Relaxed surfaces of Ir5Sn4Po2 (P-3m1)

Miller indices refer to the conventional cell with roughly a = 4.0 Å, c = 17.0 Å. A slab's termination, or an adsorbate's site, needn't be the most stable one. Unless it was free, the lattice is the bulk crystal's, which may come from another functional.

A (0001) slab (5 Ir, 2 Po and 4 Sn atoms), relaxed in RPBE:
11
Lattice="4.024 0 0 -2.012 3.4848 0 0 0 28.5517" pbc="T T F"
Po 2.012 1.162 7.074
Ir 0 0 8.581
Sn 0 2.323 10.025
Ir 0 0 11.436
Sn 2.012 1.162 12.849
Ir 0 0 14.276
Sn 0 2.323 15.703
Ir 0 0 17.116
Sn 2.012 1.162 18.527
Ir 0 0 19.971
Po 0 2.323 21.477

A (0001) slab with H added as an adsorbate (1 H, 15 Ir, 6 Po and 12 Sn atoms), relaxed in RPBE with the first 18 atoms held:
34
Lattice="0 6.9697 0 -6.0359 3.4848 0 0 0 28.5517" pbc="T T F"
Po -2.012 1.162 5.824
Po -4.024 4.646 5.824
Po 0 4.646 5.824
Ir 0 0 7.331
Ir -2.012 3.485 7.331
Ir -4.024 6.97 7.331
Sn -4.024 2.323 8.775
Sn 0 2.323 8.775
Sn -2.012 5.808 8.775
Ir 0 0 10.186
Ir -2.012 3.485 10.186
Ir -4.024 6.97 10.186
Sn -2.012 1.162 11.599
Sn -4.024 4.646 11.599
Sn 0 4.646 11.599
Ir 0 0 13.026
Ir -2.012 3.485 13.026
Ir -4.024 6.97 13.026
Sn -4.003 2.311 14.455
Sn 0 2.348 14.455
Sn -2.033 5.796 14.455
Ir 0 0 15.836
Ir -2.012 3.485 15.876
Ir -4.024 6.97 15.876
Sn -1.931 1.115 17.293
Sn -4.105 4.599 17.293
Sn 0 4.74 17.293
Ir -2.012 3.485 18.607
Ir -4.024 6.97 18.607
Ir 0 0 19.109
Po -3.845 2.22 20.225
Po 0 2.53 20.225
Po -2.191 5.705 20.225
H 0 0 20.688

A (0001) slab (15 Ir, 6 Po and 12 Sn atoms), relaxed in RPBE with the first 18 atoms held:
33
Lattice="0 6.9697 0 -6.0359 3.4848 0 0 0 28.5517" pbc="T T F"
Po -2.012 1.162 5.824
Po -4.024 4.646 5.824
Po 0 4.646 5.824
Ir 0 0 7.331
Ir -2.012 3.485 7.331
Ir -4.024 6.97 7.331
Sn -4.024 2.323 8.775
Sn 0 2.323 8.775
Sn -2.012 5.808 8.775
Ir 0 0 10.186
Ir -2.012 3.485 10.186
Ir -4.024 6.97 10.186
Sn -2.012 1.162 11.599
Sn -4.024 4.646 11.599
Sn 0 4.646 11.599
Ir 0 0 13.026
Ir -2.012 3.485 13.026
Ir -4.024 6.97 13.026
Sn -4.024 2.323 14.441
Sn 0 2.323 14.441
Sn -2.012 5.808 14.441
Ir 0 0 15.862
Ir -2.012 3.485 15.862
Ir -4.024 6.97 15.862
Sn -2.012 1.162 17.267
Sn -4.024 4.646 17.267
Sn 0 4.647 17.267
Ir 0 0 18.708
Ir -2.012 3.485 18.708
Ir -4.024 6.97 18.708
Po -4.024 2.323 20.22
Po 0 2.323 20.22
Po -2.012 5.808 20.22

A (0001) slab with O added as an adsorbate (15 Ir, 1 O, 6 Po and 12 Sn atoms), relaxed in RPBE with the first 18 atoms held:
34
Lattice="0 6.9697 0 -6.0359 3.4848 0 0 0 28.5517" pbc="T T F"
Po -2.012 1.162 5.824
Po -4.024 4.646 5.824
Po 0 4.646 5.824
Ir 0 0 7.331
Ir -2.012 3.485 7.331
Ir -4.024 6.97 7.331
Sn -4.024 2.323 8.775
Sn 0 2.323 8.775
Sn -2.012 5.808 8.775
Ir 0 0 10.186
Ir -2.012 3.485 10.186
Ir -4.024 6.97 10.186
Sn -2.012 1.162 11.599
Sn -4.024 4.646 11.599
Sn 0 4.646 11.599
Ir 0 0 13.026
Ir -2.012 3.485 13.026
Ir -4.024 6.97 13.026
Sn -4.028 2.331 14.436
Sn -6.031 5.8 14.436
Sn -2.018 5.804 14.446
Ir -2 3.458 15.866
Ir -4.041 6.993 15.866
Ir -0.016 6.961 15.887
Sn -4.004 4.658 17.213
Sn -0.041 4.678 17.302
Sn -2.005 8.08 17.302
Ir -2.038 3.441 18.683
Ir -5.913 3.556 18.719
Ir -4.074 6.969 18.683
Po -0.045 2.375 20.224
Po -4.001 9.228 20.224
Po -2.542 5.502 20.425
O -0.741 6.542 20.595

A (0001) slab with O added as an adsorbate (15 Ir, 1 O, 6 Po and 12 Sn atoms), relaxed in RPBE with the first 18 atoms held:
34
Lattice="0 6.9697 0 -6.0359 3.4848 0 0 0 28.5517" pbc="T T F"
Po -2.012 1.162 5.824
Po -4.024 4.646 5.824
Po 0 4.646 5.824
Ir 0 0 7.331
Ir -2.012 3.485 7.331
Ir -4.024 6.97 7.331
Sn -4.024 2.323 8.775
Sn 0 2.323 8.775
Sn -2.012 5.808 8.775
Ir 0 0 10.186
Ir -2.012 3.485 10.186
Ir -4.024 6.97 10.186
Sn -2.012 1.162 11.599
Sn -4.024 4.646 11.599
Sn 0 4.646 11.599
Ir 0 0 13.026
Ir -2.012 3.485 13.026
Ir -4.024 6.97 13.026
Sn -0.003 2.342 14.439
Sn -4.041 9.286 14.439
Sn -1.991 5.796 14.451
Ir -2.058 3.436 15.893
Ir -6.017 3.55 15.893
Ir -3.978 6.943 15.864
Sn -0.046 4.673 17.157
Sn -3.978 4.668 17.382
Sn -2.008 8.081 17.382
Ir -4.203 7.073 18.63
Ir -1.931 3.464 18.741
Ir -5.977 10.395 18.741
Po -5.969 5.869 20.332
Po -4.043 9.205 20.332
Po -1.615 5.579 20.493
O -0.069 4.686 21.597
